Relaxed structures from a DFT study of the aqueous equilibrium [Zn(H2PO4)(H2O)5]⁺ ⇌ [Zn(HPO4)(H2O)5] + H⁺; ligand, in any protonation state: phosphate

They can include metastable forms and fragments. Learned potentials proposed many of the starting structures.

A dissolved species (11 H, 9 O, 1 P and 1 Zn atoms, singlet), relaxed in B3LYP-D4 in a continuum of water:
22
pbc="F F F"
Zn -0.59 -0.168 0.165
O 0.854 0.358 -1.155
P 2.182 0.938 -0.618
O 3.095 1.287 -1.92
O 2.918 -0.096 0.226
O 1.969 2.279 0.064
O -1.009 -1.998 -0.908
O -2.083 -0.732 1.602
O -2.213 0.755 -0.929
O 0.828 -1.2 1.429
O -0.35 1.687 1.239
H 0.52 2.054 0.901
H 1.713 -0.907 1.054
H -2.976 -0.817 1.232
H -2.096 0.706 -1.892
H -0.543 -2.032 -1.76
H -2.29 1.703 -0.733
H 3.368 0.497 -2.415
H -0.236 1.566 2.194
H -1.907 -1.578 2.045
H 0.79 -2.161 1.304
H -1.945 -2.141 -1.125

A dissolved species (11 H, 9 O, 1 P and 1 Zn atoms, singlet), relaxed in B3LYP-D4 in a continuum of water:
22
pbc="F F F"
Zn -0.046 0.531 0.268
O -0.348 -0.485 -1.457
P -0.516 -2.02 -1.402
O -0.784 -2.512 -2.93
O -1.778 -2.415 -0.652
O 0.759 -2.682 -0.895
O 1.424 -0.907 0.958
O 0.32 1.565 2.121
O -1.466 2.081 -0.216
O -1.657 -0.528 1.225
O 1.45 1.783 -0.662
H -0.012 -2.396 -3.508
H 1.322 -1.658 0.299
H 2.33 -0.579 0.85
H 0.299 2.534 2.056
H 1.175 1.354 2.529
H -1.09 2.975 -0.268
H -2.202 2.149 0.414
H -1.829 -1.311 0.623
H -1.414 -0.901 2.086
H 2.146 2.093 -0.059
H 1.918 1.329 -1.381

A dissolved species (11 H, 9 O, 1 P and 1 Zn atoms, singlet), relaxed in B3LYP-D4 in a continuum of water:
22
pbc="F F F"
Zn 0.164 0.479 0.316
O 0.312 -1.531 0.149
P -0.793 -2.306 -0.604
O -2.126 -2.22 0.122
O -0.839 -1.891 -2.069
O -0.39 -3.881 -0.523
O -1.898 0.316 0.918
O 0.683 0.505 2.409
O 2.277 0.726 -0.081
O -0.365 0.7 -1.776
O -0.021 2.622 0.43
H 0.415 -4.092 -1.023
H -2.493 0.895 0.419
H -2.154 -0.622 0.672
H 0.02 0.932 2.975
H 1.519 0.958 2.607
H 2.639 -0.006 -0.607
H 2.503 1.531 -0.574
H 0.383 1.008 -2.311
H -0.536 -0.249 -2.059
H 0.091 3.074 -0.422
H 0.607 3.052 1.033

A dissolved species with 12 outer waters (35 H, 21 O, 1 P and 1 Zn atoms, singlet), relaxed in B3LYP-D4 in a continuum of water:
58
pbc="F F F"
Zn -0.925 -0.232 0.289
O 0.768 0.447 -0.69
P 2.026 0.952 0.073
O 3.143 1.229 -1.035
O 2.519 -0.142 1.027
O 1.747 2.27 0.769
O -1.209 -1.76 -1.23
O -2.634 -0.886 1.38
O -2.313 1.027 -0.807
O 0.305 -1.581 1.472
O -0.681 1.364 1.753
H 0.135 1.862 1.497
H 1.19 -1.127 1.447
H -3.188 -1.52 0.898
H -1.784 1.586 -1.431
H -0.652 -1.53 -2.015
H -2.715 1.663 -0.163
H 3.336 0.427 -1.612
H -0.524 1.078 2.698
H -2.371 -1.331 2.221
H 0.429 -2.419 0.966
H -2.149 -1.709 -1.532
O 3.179 -2.502 -0.251
H 2.318 -2.962 -0.316
H 2.978 -1.681 0.259
O 3.513 -0.966 -2.51
H 2.619 -1.016 -2.913
H 3.461 -1.615 -1.764
O 0.521 4.289 -0.565
H 0.977 3.57 -0.052
H -0.153 4.639 0.037
O -1.34 -1.851 3.587
H -1.415 -2.717 4.013
H -0.608 -1.924 2.927
O -0.155 0.601 4.265
H 0.813 0.445 4.136
H -0.564 -0.29 4.258
O 0.544 -3.661 -0.278
H -0.209 -3.225 -0.736
H 0.257 -4.565 -0.077
O 2.525 0.334 3.697
H 2.978 -0.422 4.1
H 2.565 0.168 2.719
O -3.791 -1.1 -1.769
H -4.067 -1.016 -2.694
H -3.442 -0.214 -1.518
O -0.422 2.329 -2.267
H -0.192 3.17 -1.807
H 0.114 1.662 -1.772
O 0.72 -0.927 -3.005
H 0.843 -0.378 -2.19
H 0.424 -0.282 -3.689
O -0.084 1.143 -4.712
H -0.953 1.03 -5.127
H -0.249 1.713 -3.923
O -3.048 2.64 1.262
H -2.171 2.325 1.588
H -2.938 3.591 1.111
